Relaxed point defects in BaSr2Mg2CuLiP4 (P3)

Each is one defect in a periodic cell, named by the atoms that it adds and removes. Nearby atoms may have rearranged, and its site needn't be the most stable one. Unless it was free, the lattice is the bulk crystal's, which may come from another functional.

P in place of one Sr atom (Ba9Cu9Li9Mg18P37Sr17, charge -2, atomic moments summing to 0.4 μB), loosely relaxed in r2SCAN:
99
Lattice="11.1529 6.4391 0 0 12.8783 0 0 0 15.8991" pbc="T T T"
Mg 4.937 4.325 0.882
Mg 1.246 6.451 0.884
Mg 8.685 6.459 0.882
Mg 4.942 8.611 0.896
Mg 1.25 10.753 0.918
Mg 8.67 10.766 0.879
Mg 4.952 12.879 0.919
Mg 8.655 15.037 0.876
Mg 1.231 2.136 0.981
P 9.894 12.926 1.647
P 2.514 4.316 1.696
P 6.177 6.486 1.65
P 2.462 8.573 1.684
P 9.867 8.574 1.696
P 6.223 10.744 1.681
P 6.164 15.018 1.659
P 9.942 17.183 1.656
P 2.472 12.892 1.763
Sr 11.142 15.012 3.64
Sr 3.718 2.163 3.672
Ba 7.432 4.314 3.677
Sr 3.712 6.444 3.691
Sr 11.135 6.438 3.692
Sr 7.419 8.591 3.663
Ba 3.73 10.714 3.699
Ba 11.148 10.738 3.667
Sr 7.44 12.887 3.671
P 1.262 2.137 5.819
Cu 2.483 4.265 5.82
P 4.931 4.281 5.826
P 1.21 6.464 5.774
P 8.614 6.489 5.812
Cu 2.43 8.566 5.811
Cu 9.848 8.592 5.816
P 1.216 10.658 5.786
Cu 6.212 10.698 5.814
P 8.642 10.703 5.777
Cu 2.502 12.909 5.81
P 4.955 12.893 5.793
Cu 9.913 12.922 5.806
Cu 6.207 15.005 5.808
P 8.687 15.003 5.802
Cu 9.948 17.035 5.802
Cu 6.182 6.496 5.851
P 4.975 8.573 5.857
Sr 7.42 4.33 7.938
Sr 3.798 14.999 7.858
Ba 11.111 19.231 7.865
Ba 3.61 6.463 8.024
Sr 0.047 8.52 8.03
Sr 7.458 8.682 8.016
Sr 3.717 10.71 7.97
Sr 11.102 10.78 7.951
Ba 7.44 12.794 8.024
Li 1.361 1.913 9.675
P 2.405 4.177 9.854
P 10.036 8.599 9.939
P 9.868 13.039 9.916
P 2.526 12.771 9.999
Li 8.621 15.103 10.026
Li 4.973 4.278 10.091
P 6.201 6.421 10.075
Li 8.688 6.413 10.094
P 2.506 8.618 10.15
Li 4.95 8.601 10.112
Li 1.221 10.741 10.115
P 6.127 10.742 10.122
Li 4.942 12.896 10.106
P 6.175 15.061 10.076
P 9.87 17.194 10.061
Li 0.85 5.853 10.727
Li 9.527 10.867 10.83
P 0.575 3.409 11.145
Ba 7.498 8.655 12.145
Sr 0.089 0.248 12.17
Ba 3.497 2.21 12.167
Sr 7.427 4.313 12.193
Sr 3.691 6.485 12.227
Sr 3.711 10.75 12.195
Sr 7.41 12.903 12.177
Ba 11.135 15.035 12.167
P 4.942 4.352 14.155
P 8.704 6.449 14.155
P 1.277 6.469 14.185
P 4.929 8.615 14.173
P 1.265 10.799 14.184
P 8.649 10.799 14.171
P 4.945 12.873 14.184
P 8.619 15.051 14.171
P 1.234 2.096 14.379
Mg 2.393 4.291 14.908
Mg 6.204 6.478 14.916
Mg 2.457 8.608 14.939
Mg 9.936 8.674 14.907
Mg 6.207 10.757 14.933
Mg 9.949 12.864 14.859
Mg 6.145 15.042 14.912
Mg 9.936 17.199 14.909
Mg 2.48 12.901 15.015

P in place of one Mg atom (Ba9Cu9Li9Mg17P37Sr18, charge +1), loosely relaxed in r2SCAN:
99
Lattice="11.1529 6.4391 0 0 12.8783 0 0 0 15.8991" pbc="T T T"
Mg 4.977 4.308 0.928
Mg 1.235 6.415 0.916
Mg 8.67 6.418 0.927
Mg 4.941 8.593 0.929
Mg 8.687 10.745 0.913
Mg 8.652 15.026 0.913
Mg 1.28 2.056 0.994
Mg 1.303 10.839 0.985
Mg 4.821 12.867 0.989
P 2.514 4.274 1.663
P 6.18 6.477 1.677
P 2.444 8.568 1.659
P 9.901 8.552 1.662
P 6.219 10.747 1.657
P 9.895 12.911 1.671
P 6.155 14.979 1.662
P 9.965 17.164 1.657
P 2.442 12.915 2.029
Sr 3.721 2.159 3.717
Ba 0.009 4.285 3.676
Sr 3.714 6.438 3.692
Sr 11.13 6.435 3.745
Sr 7.431 8.587 3.665
Ba 3.732 10.698 3.724
Sr 7.428 12.88 3.681
Sr 11.149 15.022 3.657
Ba 7.442 17.157 3.678
Cu 2.494 4.268 5.819
P 4.946 4.263 5.819
P 1.217 6.458 5.815
Cu 6.215 6.464 5.817
P 8.647 6.46 5.82
Cu 2.423 8.569 5.823
P 5.002 8.568 5.842
Cu 9.865 8.591 5.82
P 1.216 10.679 5.841
Cu 6.229 10.692 5.823
P 8.66 10.696 5.814
Cu 2.498 12.913 5.785
P 4.949 12.897 5.842
Cu 9.933 12.907 5.804
Cu 6.166 15.02 5.819
P 8.708 15.017 5.82
Cu 9.932 17.118 5.818
P 1.264 2.158 5.859
Ba 0.006 0.002 7.924
Sr 3.717 2.145 7.918
Sr 0.007 4.298 7.923
Sr 7.437 4.299 7.933
Ba 3.719 6.441 7.943
Sr 0 8.588 7.931
Sr 7.437 8.582 7.939
Sr 3.716 10.741 7.915
Ba 7.446 12.882 7.93
Li 1.245 2.153 10.023
Li 4.964 4.304 10.047
Li 8.675 6.445 10.05
Li 4.964 8.588 10.043
Li 1.244 10.74 10.025
Li 8.677 10.733 10.048
Li 4.964 12.888 10.025
P 2.44 4.299 10.067
P 6.217 6.41 10.067
Li 1.251 6.452 10.055
P 2.497 8.62 10.078
P 9.939 8.62 10.076
P 6.168 10.741 10.068
P 2.5 12.849 10.065
P 9.936 12.858 10.096
Li 8.679 15.044 10.051
P 6.224 15.054 10.068
P 9.886 17.175 10.07
Ba 3.728 2.174 12.129
Sr 11.139 6.442 12.118
Sr 3.733 10.722 12.111
Sr 11.151 10.749 12.123
Sr 7.46 12.882 12.128
Sr 7.437 4.295 12.175
Sr 3.724 6.44 12.186
Ba 0.006 8.602 12.166
Ba 7.43 8.589 12.174
P 1.311 1.956 14.213
P 4.983 4.329 14.175
P 1.259 6.39 14.18
P 8.694 6.403 14.172
P 4.913 8.593 14.176
P 8.7 10.764 14.175
P 1.354 10.938 14.188
P 4.767 12.849 14.206
P 8.624 15.024 14.18
P 2.483 12.887 14.835
Mg 9.914 12.897 14.946
Mg 2.543 4.275 14.976
Mg 6.198 6.46 14.952
Mg 9.882 8.531 14.976
Mg 2.503 8.574 14.977
Mg 6.179 10.691 14.972
Mg 6.148 15.049 14.973
Mg 9.906 17.197 14.975

Li in place of one P atom (Ba9Cu9Li10Mg18P35Sr18, charge +2), loosely relaxed in r2SCAN:
99
Lattice="11.1529 6.4391 0 0 12.8783 0 0 0 15.8991" pbc="T T T"
Mg 4.996 4.306 0.927
Mg 1.255 6.409 0.93
Mg 4.959 8.593 0.925
Mg 1.278 10.629 0.917
Mg 8.715 10.767 0.933
Mg 5.134 12.849 0.883
Mg 8.667 15.003 0.931
Mg 1.286 2.211 0.956
Mg 8.601 6.429 0.957
P 2.557 4.273 1.713
P 6.176 6.477 1.704
P 2.486 8.549 1.699
P 9.951 8.505 1.664
P 6.262 10.714 1.692
P 9.923 12.916 1.697
P 6.178 14.995 1.701
P 9.995 17.218 1.656
Ba 0.023 4.291 3.712
Sr 3.743 6.451 3.732
Sr 0.017 8.582 3.699
Sr 7.442 8.596 3.699
Ba 3.759 10.742 3.716
Sr 7.461 12.882 3.728
Ba 7.454 17.162 3.719
Sr 3.789 2.226 3.783
Sr 11.097 6.445 3.795
P 1.297 2.137 5.811
Cu 2.502 4.287 5.842
P 4.967 4.275 5.841
P 1.24 6.464 5.837
Cu 6.232 6.477 5.835
P 8.666 6.467 5.83
Cu 2.446 8.586 5.826
P 5.003 8.591 5.824
Cu 9.877 8.601 5.84
P 1.242 10.708 5.805
Cu 6.245 10.694 5.83
P 8.674 10.7 5.831
Cu 2.514 12.92 5.798
P 4.954 12.914 5.809
Cu 9.952 12.913 5.837
Cu 6.206 15.027 5.845
P 8.728 15.022 5.842
Cu 9.95 17.121 5.84
Sr 0.016 4.3 7.963
Ba 3.739 6.449 7.97
Sr 0.02 8.585 7.966
Sr 7.452 8.593 7.97
Sr 3.741 10.737 7.96
Ba 0.023 12.883 7.962
Ba 7.453 12.877 7.963
Sr 3.744 15.031 7.97
Sr 7.456 17.172 7.971
Li 1.261 2.152 10.065
P 2.461 4.291 10.085
Li 4.976 4.3 10.083
Li 1.267 6.443 10.077
P 6.237 6.406 10.092
Li 8.697 6.442 10.068
P 2.516 8.619 10.092
Li 4.977 8.584 10.083
P 9.955 8.617 10.087
Li 1.262 10.734 10.072
P 6.18 10.727 10.076
Li 8.696 10.737 10.078
P 2.519 12.846 10.087
P 9.954 12.848 10.087
Li 4.983 12.88 10.079
Li 8.694 15.026 10.076
P 6.23 15.054 10.087
P 9.9 17.17 10.082
Sr 0.021 12.876 12.142
Sr 0.018 4.302 12.173
Sr 3.743 6.433 12.206
Ba 0.018 8.578 12.184
Ba 7.456 8.588 12.179
Sr 3.752 10.726 12.166
Sr 7.464 12.873 12.183
Ba 3.736 15.029 12.181
Sr 7.451 17.167 12.172
P 4.999 4.325 14.199
P 1.279 6.387 14.204
P 8.776 6.411 14.242
P 4.936 8.587 14.197
P 1.246 10.817 14.241
P 8.711 10.791 14.188
P 5.028 12.833 14.201
P 8.633 14.994 14.189
P 1.211 2.054 14.277
Mg 9.856 8.695 14.943
Mg 6.244 10.688 14.947
Mg 6.196 15.04 14.95
Mg 9.858 17.047 14.932
Mg 2.523 4.277 14.973
Mg 6.21 6.457 14.962
Mg 2.491 8.553 14.959
Mg 2.634 12.861 14.963
Mg 9.945 12.898 14.961
Li 11.112 6.433 15.606

Li in place of one P atom (Ba9Cu9Li10Mg18P35Sr18, charge -2), loosely relaxed in r2SCAN:
99
Lattice="11.1529 6.4391 0 0 12.8783 0 0 0 15.8991" pbc="T T T"
Mg 1.227 2.155 0.93
Mg 4.976 4.307 0.913
Mg 1.255 6.431 0.933
Mg 8.683 6.427 0.92
Mg 4.938 8.616 0.94
Mg 8.688 10.749 0.924
Mg 1.28 10.754 0.949
Mg 4.97 12.87 0.942
Mg 8.653 15.033 0.911
P 2.522 4.291 1.674
P 6.186 6.484 1.666
P 2.467 8.572 1.705
P 9.891 8.559 1.678
P 6.239 10.731 1.671
P 2.477 12.926 1.689
P 9.913 12.922 1.665
P 6.181 15.015 1.651
P 9.959 17.166 1.666
Sr 3.72 2.204 3.725
Ba 7.448 4.317 3.668
Sr 3.73 6.465 3.703
Sr 0.014 8.601 3.675
Sr 7.422 8.604 3.705
Ba 11.143 10.733 3.698
Sr 0.025 12.867 3.725
Sr 7.503 12.869 3.721
Ba 3.766 10.807 3.838
Cu 6.301 15.197 5.735
P 1.214 2.173 5.841
Cu 2.483 4.281 5.821
P 4.961 4.283 5.839
P 1.214 6.458 5.821
Cu 6.211 6.457 5.82
P 8.663 6.453 5.838
P 4.994 8.474 5.792
Cu 2.409 8.553 5.799
Cu 9.908 8.587 5.821
Cu 6.265 10.608 5.83
P 8.721 10.644 5.844
P 1.152 10.664 5.766
Li 4.947 12.825 5.847
Cu 9.942 12.916 5.833
Cu 9.941 17.143 5.826
Cu 2.377 12.921 5.907
P 8.732 15.067 5.875
Ba 7.362 12.863 7.825
Sr 3.667 2.172 7.903
Sr 7.448 4.308 7.933
Ba 3.716 6.432 7.948
Sr 7.425 8.611 7.932
Sr 3.674 10.645 7.901
Sr 11.127 10.728 7.94
Sr 11.129 15.019 7.941
Ba 0.03 12.879 7.965
Li 4.909 12.856 9.955
Li 8.644 15.003 10.019
Li 1.224 2.145 10.102
P 2.428 4.289 10.09
Li 4.949 4.288 10.066
Li 1.226 6.434 10.069
P 6.204 6.4 10.102
Li 8.674 6.445 10.078
P 2.483 8.598 10.104
Li 4.947 8.588 10.093
P 9.92 8.614 10.094
Li 1.232 10.724 10.105
P 6.15 10.723 10.122
Li 8.65 10.746 10.055
P 9.91 12.841 10.069
P 6.189 15.038 10.058
P 9.863 17.163 10.09
P 2.448 12.837 10.177
Sr 3.708 6.44 12.204
Sr 11.152 6.438 12.219
Ba 7.431 8.589 12.19
Sr 3.718 10.746 12.19
Sr 11.141 10.736 12.186
Sr 7.409 12.873 12.165
Ba 3.721 15.011 12.175
Ba 11.138 15.015 12.181
Sr 7.431 17.161 12.178
P 1.2 2.157 14.198
P 4.978 4.33 14.177
P 1.254 6.408 14.194
P 8.686 6.399 14.193
P 4.914 8.596 14.196
P 1.265 10.759 14.205
P 8.699 10.764 14.191
P 4.971 12.845 14.196
P 8.633 15.03 14.179
Mg 2.494 4.286 14.957
Mg 6.189 6.464 14.957
Mg 2.465 8.581 14.973
Mg 9.9 8.578 14.96
Mg 6.21 10.731 14.964
Mg 2.484 12.899 14.969
Mg 9.911 12.899 14.953
Mg 6.178 15.018 14.951
Mg 9.936 17.159 14.959

Li in place of one P atom (Ba9Cu9Li10Mg18P35Sr18, charge +1, atomic moments summing to 0.2 μB), relaxed in r2SCAN:
99
Lattice="11.1529 6.4391 0 0 12.8783 0 0 0 15.8991" pbc="T T T"
Mg 4.998 4.303 0.932
Mg 1.263 6.405 0.934
Mg 4.96 8.596 0.935
Mg 1.289 10.623 0.892
Mg 8.714 10.76 0.936
Mg 5.138 12.837 0.858
Mg 8.673 14.998 0.934
Mg 1.326 2.144 1.04
Mg 8.6 6.428 0.967
P 10.006 17.211 1.644
P 2.569 4.283 1.708
P 6.173 6.472 1.703
P 2.486 8.545 1.696
P 9.937 8.503 1.656
P 6.27 10.713 1.691
P 9.931 12.906 1.699
P 6.183 14.985 1.695
Ba 0.03 4.266 3.717
Ba 7.454 4.302 3.725
Sr 3.739 6.452 3.734
Sr 0.021 8.579 3.699
Sr 7.447 8.595 3.701
Ba 3.728 10.786 3.688
Sr 7.466 12.877 3.731
Sr 3.761 2.211 3.767
Sr 11.102 6.461 3.782
Cu 2.497 12.948 5.742
Cu 2.503 4.285 5.849
P 4.96 4.279 5.848
P 1.234 6.472 5.832
Cu 6.226 6.487 5.827
P 8.659 6.476 5.845
Cu 2.446 8.6 5.813
P 4.991 8.608 5.812
P 1.232 10.708 5.812
Cu 6.233 10.707 5.816
P 8.669 10.706 5.829
P 4.956 12.918 5.819
Cu 9.954 12.907 5.824
Cu 6.194 15.034 5.84
P 8.726 15.024 5.836
Cu 9.949 17.122 5.837
P 1.277 2.176 5.916
Cu 9.88 8.604 5.85
Sr 3.728 10.754 7.931
Ba 0.024 12.884 7.95
Sr 3.73 2.152 7.956
Sr 0.014 4.309 7.965
Sr 7.452 4.303 7.957
Ba 3.735 6.458 7.958
Sr 0.02 8.588 7.956
Sr 7.444 8.601 7.957
Ba 7.453 12.883 7.955
Li 1.261 2.158 10.05
P 2.462 4.298 10.104
Li 4.972 4.299 10.078
Li 1.265 6.446 10.082
P 6.234 6.409 10.089
Li 8.699 6.446 10.062
P 2.516 8.621 10.092
Li 4.973 8.592 10.075
P 9.954 8.618 10.103
Li 1.26 10.735 10.069
P 6.181 10.731 10.077
Li 8.696 10.738 10.08
P 2.517 12.846 10.091
P 9.953 12.848 10.09
Li 4.981 12.884 10.077
Li 8.694 15.03 10.071
P 6.232 15.057 10.092
P 9.898 17.171 10.086
Sr 0.027 4.293 12.18
Sr 3.741 6.433 12.206
Ba 0.025 8.575 12.183
Ba 7.455 8.576 12.18
Sr 3.741 10.731 12.17
Sr 0.032 12.88 12.155
Sr 7.467 12.879 12.177
Ba 3.728 15.016 12.194
Sr 7.451 17.17 12.17
P 5.001 4.321 14.199
P 1.282 6.378 14.204
P 8.776 6.408 14.247
P 4.939 8.585 14.198
P 1.246 10.804 14.216
P 8.714 10.79 14.184
P 5.046 12.824 14.169
P 8.636 14.988 14.189
P 1.221 2.042 14.314
Mg 6.248 10.684 14.949
Mg 6.198 15.033 14.948
Mg 9.864 17.045 14.926
Mg 2.518 4.256 14.991
Mg 6.209 6.454 14.968
Mg 2.494 8.546 14.955
Mg 9.87 8.694 14.953
Mg 2.655 12.833 14.987
Mg 9.951 12.891 14.966
Li 11.119 6.43 15.619

Li in place of one P atom (Ba9Cu9Li10Mg18P35Sr18, charge -1, atomic moments summing to 0.3 μB), relaxed in r2SCAN:
99
Lattice="11.1529 6.4391 0 0 12.8783 0 0 0 15.8991" pbc="T T T"
Mg 1.224 2.156 0.916
Mg 4.972 4.309 0.909
Mg 1.25 6.429 0.921
Mg 8.681 6.428 0.911
Mg 4.937 8.613 0.93
Mg 8.69 10.746 0.911
Mg 1.275 10.752 0.936
Mg 4.965 12.868 0.94
Mg 8.655 15.033 0.91
P 2.518 4.296 1.673
P 6.182 6.486 1.67
P 2.462 8.567 1.699
P 9.891 8.558 1.675
P 6.241 10.728 1.67
P 2.468 12.924 1.682
P 9.911 12.92 1.668
P 6.179 15.012 1.666
P 9.961 17.168 1.673
Ba 7.454 4.328 3.645
Sr 3.694 2.193 3.68
Sr 3.723 6.462 3.693
Sr 0.01 8.59 3.662
Sr 7.431 8.6 3.685
Ba 11.145 10.728 3.692
Sr 0.015 12.881 3.7
Sr 7.491 12.852 3.685
Ba 3.749 10.774 3.783
P 1.21 2.173 5.84
Cu 2.475 4.274 5.819
P 4.94 4.26 5.831
P 8.658 6.442 5.833
P 1.215 6.459 5.821
Cu 6.215 6.457 5.823
P 4.994 8.489 5.812
Cu 2.41 8.553 5.811
Cu 9.901 8.58 5.828
Cu 6.288 10.594 5.804
P 8.72 10.643 5.844
P 1.163 10.661 5.816
Li 4.93 12.817 5.835
Cu 2.342 12.928 5.847
Cu 9.944 12.903 5.823
P 8.712 15.032 5.839
Cu 6.34 15.266 5.776
Cu 9.931 17.137 5.826
Sr 7.433 8.597 7.947
Sr 3.696 10.681 7.927
Sr 11.132 10.724 7.948
Ba 7.416 12.85 7.896
Sr 3.654 2.18 7.951
Sr 7.443 4.318 7.983
Ba 3.709 6.438 7.962
Ba 0.011 12.88 7.973
Sr 11.144 15.016 7.962
Li 4.924 12.869 9.961
Li 1.221 2.147 10.114
P 2.43 4.289 10.085
Li 4.949 4.293 10.087
Li 1.228 6.432 10.083
P 6.206 6.404 10.094
Li 8.676 6.448 10.097
P 2.484 8.602 10.086
Li 4.949 8.589 10.093
P 9.921 8.614 10.093
Li 1.233 10.729 10.099
P 6.154 10.724 10.111
Li 8.66 10.738 10.082
P 9.916 12.842 10.073
P 6.198 15.047 10.064
Li 8.652 15.011 10.055
P 9.865 17.164 10.082
P 2.457 12.841 10.151
Sr 3.711 6.443 12.21
Ba 7.431 8.588 12.194
Sr 3.718 10.75 12.191
Sr 11.145 10.736 12.196
Sr 0.002 12.877 12.22
Sr 7.409 12.876 12.18
Ba 3.722 15.013 12.182
Ba 11.143 15.023 12.188
Sr 7.432 17.167 12.193
P 1.2 2.157 14.191
P 4.978 4.329 14.181
P 1.255 6.409 14.191
P 8.687 6.401 14.191
P 4.912 8.596 14.193
P 1.263 10.761 14.199
P 8.698 10.766 14.185
P 4.972 12.846 14.198
P 8.633 15.031 14.183
Mg 9.911 12.899 14.949
Mg 2.494 4.286 14.951
Mg 6.189 6.465 14.953
Mg 2.463 8.582 14.965
Mg 9.899 8.579 14.951
Mg 6.21 10.73 14.96
Mg 2.482 12.9 14.963
Mg 6.178 15.017 14.956
Mg 9.935 17.161 14.956

Li in place of one Ba atom (Ba8Cu9Li10Mg18P36Sr18, charge -1), relaxed in r2SCAN:
99
Lattice="11.1529 6.4391 0 0 12.8783 0 0 0 15.8991" pbc="T T T"
Mg 1.216 2.156 0.922
Mg 4.968 4.304 0.928
Mg 1.236 6.421 0.927
Mg 8.673 6.42 0.924
Mg 4.935 8.597 0.929
Mg 1.251 10.746 0.923
Mg 8.684 10.746 0.917
Mg 4.956 12.86 0.918
Mg 8.653 15.03 0.92
P 2.512 4.288 1.693
P 6.177 6.476 1.695
P 2.449 8.556 1.695
P 9.885 8.557 1.686
P 6.229 10.727 1.689
P 2.458 12.916 1.685
P 9.896 12.912 1.689
P 6.168 14.996 1.69
P 9.948 17.165 1.684
Ba 0.001 4.272 3.716
Sr 3.71 6.44 3.713
Sr 11.144 6.44 3.727
Sr 7.453 8.582 3.7
Ba 3.699 10.744 3.717
Sr 7.43 12.88 3.706
Sr 3.693 15.002 3.705
Sr 11.135 15.05 3.701
Ba 7.451 17.175 3.715
Cu 2.484 4.223 5.849
P 4.93 4.245 5.829
P 1.204 6.469 5.827
Cu 6.232 6.48 5.844
Cu 2.412 8.603 5.846
P 4.992 8.582 5.829
Cu 6.216 10.689 5.834
P 8.655 10.686 5.832
P 4.926 12.898 5.839
Cu 9.926 12.916 5.832
Cu 6.14 15.018 5.835
P 8.703 15.024 5.842
P 1.225 2.099 5.885
P 8.707 6.452 5.886
Cu 9.945 8.497 5.906
P 1.194 10.747 5.884
Cu 2.342 12.882 5.917
Cu 9.967 17.242 5.907
Li 11.043 6.45 7.7
Ba 3.712 6.438 7.941
Sr 7.475 8.581 7.952
Sr 11.133 10.698 7.951
Sr 3.692 10.767 7.955
Ba 7.432 12.879 7.956
Sr 3.684 14.984 7.952
Sr 11.132 15.069 7.951
Sr 7.465 17.173 7.951
Li 1.172 2.012 9.843
Li 1.155 10.871 9.839
Li 8.799 6.447 9.868
P 2.427 4.273 10.031
Li 4.954 4.295 10.044
Li 1.237 6.443 10.043
P 6.228 6.407 10.044
P 2.484 8.633 10.04
Li 4.955 8.592 10.043
P 9.919 8.617 10.04
P 9.87 17.167 10.035
P 6.161 10.732 10.075
Li 8.669 10.74 10.076
P 2.514 12.847 10.072
P 9.928 12.847 10.08
Li 4.966 12.884 10.085
Li 8.67 15.026 10.075
P 6.213 15.055 10.08
Sr 0 -0.001 12.11
Sr 0.013 4.26 12.146
Ba 3.679 2.154 12.163
Sr 7.456 4.325 12.153
Sr 3.714 6.442 12.195
Ba 0.012 8.626 12.159
Ba 7.449 8.562 12.163
Sr 3.68 10.741 12.15
Sr 7.436 12.878 12.211
P 1.194 2.152 14.197
P 4.978 4.331 14.187
P 1.257 6.405 14.185
P 8.691 6.403 14.198
P 4.912 8.59 14.187
P 1.26 10.769 14.199
P 8.697 10.762 14.185
P 4.968 12.845 14.186
P 8.633 15.033 14.188
Mg 9.894 8.575 14.95
Mg 6.205 10.719 14.943
Mg 2.474 12.901 14.948
Mg 9.919 12.898 14.942
Mg 6.172 15.023 14.944
Mg 9.929 17.164 14.949
Mg 2.491 4.284 14.954
Mg 6.195 6.461 14.956
Mg 2.458 8.58 14.955

Ba in place of one P atom (Ba10Cu9Li9Mg18P35Sr18, charge +1, atomic moments summing to 0.5 μB), loosely relaxed in r2SCAN:
99
Lattice="11.1529 6.4391 0 0 12.8783 0 0 0 15.8991" pbc="T T T"
Mg 0.076 4.144 0.038
Mg 1.424 10.76 0.849
Mg 4.879 12.731 0.846
Mg 4.962 8.543 0.934
Mg 5.022 4.283 0.959
Mg 8.677 6.368 0.957
Mg 1.332 6.565 0.997
Mg 8.511 10.738 0.999
Mg 8.66 15.026 0.955
Ba 1.572 1.522 1.469
P 9.947 12.828 1.638
P 2.526 4.401 1.673
P 6.213 6.43 1.706
P 2.514 8.607 1.694
P 9.777 8.608 1.655
P 6.155 10.696 1.703
P 6.1 14.902 1.688
P 10.076 17.185 1.687
Sr 3.745 6.456 3.726
Sr 0.032 8.571 3.696
Sr 7.403 8.573 3.7
Ba 3.709 10.739 3.738
Ba 11.142 10.736 3.743
Sr 7.423 12.843 3.724
Ba 7.466 17.138 3.726
Sr 3.904 15.129 3.946
Sr 10.978 19.192 3.989
Cu 2.517 12.934 5.724
P 1.285 2.12 5.765
Cu 6.216 6.451 5.85
Cu 2.45 8.552 5.848
Cu 6.218 10.678 5.845
P 8.656 10.675 5.845
Cu 9.942 12.881 5.843
Cu 2.496 4.284 5.857
P 4.982 4.265 5.897
P 1.234 6.438 5.852
P 8.624 6.445 5.898
P 4.985 8.571 5.85
Cu 9.827 8.58 5.855
P 1.22 10.638 5.887
P 4.972 12.88 5.887
Cu 6.252 14.985 5.894
P 8.723 14.97 5.859
Cu 9.949 17.014 5.894
Sr 0.015 4.261 7.955
Ba 3.739 6.425 7.976
Sr 0.032 8.536 7.992
Sr 7.432 8.563 7.977
Sr 3.722 10.724 7.953
Ba 7.463 12.832 7.987
Ba 0.043 12.853 7.971
Sr 3.74 14.981 7.979
Sr 7.462 17.15 7.987
Li 1.266 2.106 10.093
P 2.468 4.248 10.083
Li 4.986 4.259 10.073
Li 1.273 6.39 10.075
P 6.238 6.371 10.11
Li 8.703 6.403 10.074
Li 4.982 8.547 10.076
P 2.52 8.56 10.108
P 9.96 8.573 10.096
Li 1.266 10.687 10.11
P 6.197 10.682 10.088
Li 8.705 10.684 10.07
P 2.522 12.808 10.099
Li 4.991 12.835 10.107
P 9.962 12.789 10.094
P 6.242 15.014 10.093
Li 8.702 14.988 10.068
P 9.908 17.126 10.084
Sr 3.764 10.653 12.145
Sr 0.036 4.228 12.17
Sr 3.765 6.39 12.197
Ba 0.011 8.504 12.184
Ba 7.466 8.54 12.191
Sr 0.018 12.823 12.18
Sr 7.49 12.839 12.179
Ba 3.75 14.993 12.177
Sr 7.468 17.123 12.182
P 1.289 10.666 14.091
P 5.067 12.769 14.09
P 5.073 4.273 14.193
P 8.693 6.294 14.187
P 4.949 8.529 14.197
P 8.641 15.029 14.217
P 1.213 2.138 14.27
P 1.231 6.266 14.294
P 8.824 10.69 14.298
Mg 2.602 12.712 14.745
Mg 9.844 8.354 14.945
Mg 2.508 8.529 14.948
Mg 9.855 12.97 14.95
Mg 2.711 4.235 14.954
Mg 6.227 6.413 14.978
Mg 6.225 10.65 14.953
Mg 6.191 14.939 14.969
Mg 9.998 17.117 14.971

Ba in place of one P atom (Ba10Cu9Li9Mg18P35Sr18, charge +3), loosely relaxed in r2SCAN:
99
Lattice="11.1529 6.4391 0 0 12.8783 0 0 0 15.8991" pbc="T T T"
Mg 0.061 4.178 0.018
Mg 5.018 4.289 0.938
Mg 8.67 6.378 0.936
Mg 4.965 8.534 0.929
Mg 1.381 10.695 0.871
Mg 4.962 12.736 0.863
Mg 8.666 15.028 0.933
Mg 1.324 6.573 0.988
Mg 8.509 10.75 0.99
Ba 1.562 1.54 1.398
P 9.799 8.633 1.649
P 9.946 12.83 1.635
P 2.489 4.391 1.657
P 6.208 6.43 1.712
P 2.518 8.59 1.712
P 6.165 10.684 1.716
P 6.117 14.926 1.702
P 10.054 17.194 1.703
Sr 3.746 6.453 3.74
Sr 0.039 8.564 3.715
Sr 7.399 8.569 3.703
Sr 7.425 12.839 3.747
Ba 7.469 17.143 3.732
Ba 3.732 10.703 3.759
Ba 11.139 10.741 3.773
Sr 3.947 15.144 3.967
Sr 10.938 19.173 4.021
P 1.309 2.083 5.711
P 1.238 6.433 5.848
P 4.989 8.563 5.841
P 8.654 10.672 5.842
Cu 2.521 12.901 5.795
P 4.961 12.876 5.847
Cu 2.5 4.272 5.857
P 4.989 4.267 5.89
P 8.614 6.446 5.894
Cu 6.213 6.453 5.861
Cu 2.452 8.548 5.857
Cu 9.797 8.575 5.856
P 1.232 10.652 5.862
Cu 6.227 10.666 5.854
Cu 9.943 12.882 5.854
Cu 6.263 15.003 5.909
P 8.728 14.968 5.85
Cu 9.958 16.996 5.913
Sr 0.014 4.255 7.969
Ba 3.737 6.417 7.986
Sr 0.035 8.53 8.004
Sr 7.43 8.56 7.995
Sr 3.733 10.701 7.981
Ba 7.456 12.829 7.989
Ba 0.026 12.854 7.987
Sr 3.75 14.992 8
Sr 7.464 17.151 8.002
Li 1.264 2.105 10.101
P 2.467 4.245 10.076
Li 4.988 4.264 10.075
Li 1.273 6.39 10.076
P 6.237 6.372 10.107
Li 8.697 6.405 10.079
Li 4.984 8.54 10.078
P 2.519 8.562 10.107
P 9.957 8.575 10.091
Li 1.266 10.689 10.102
P 6.191 10.686 10.09
Li 8.7 10.689 10.07
P 2.519 12.807 10.105
Li 4.986 12.835 10.104
P 9.959 12.795 10.092
P 6.239 15.014 10.085
Li 8.7 14.99 10.063
P 9.909 17.128 10.081
Sr 0.033 4.237 12.147
Sr 3.771 10.641 12.132
Sr 3.767 6.391 12.183
Ba 0.014 8.518 12.177
Ba 7.462 8.544 12.181
Sr 0.007 12.82 12.164
Sr 7.486 12.848 12.167
Ba 3.757 14.998 12.166
Sr 7.466 17.128 12.172
P 1.288 10.673 14.138
P 5.07 12.769 14.133
P 5.066 4.274 14.19
P 8.694 6.306 14.184
P 4.947 8.526 14.195
P 8.637 15.039 14.21
P 1.216 2.142 14.267
P 1.219 6.267 14.29
P 8.833 10.7 14.294
Mg 2.621 12.694 14.701
Mg 2.704 4.254 14.929
Mg 9.835 8.372 14.925
Mg 9.849 12.988 14.933
Mg 6.225 6.415 14.967
Mg 2.515 8.521 14.951
Mg 6.228 10.633 14.953
Mg 6.197 14.962 14.962
Mg 9.979 17.128 14.966
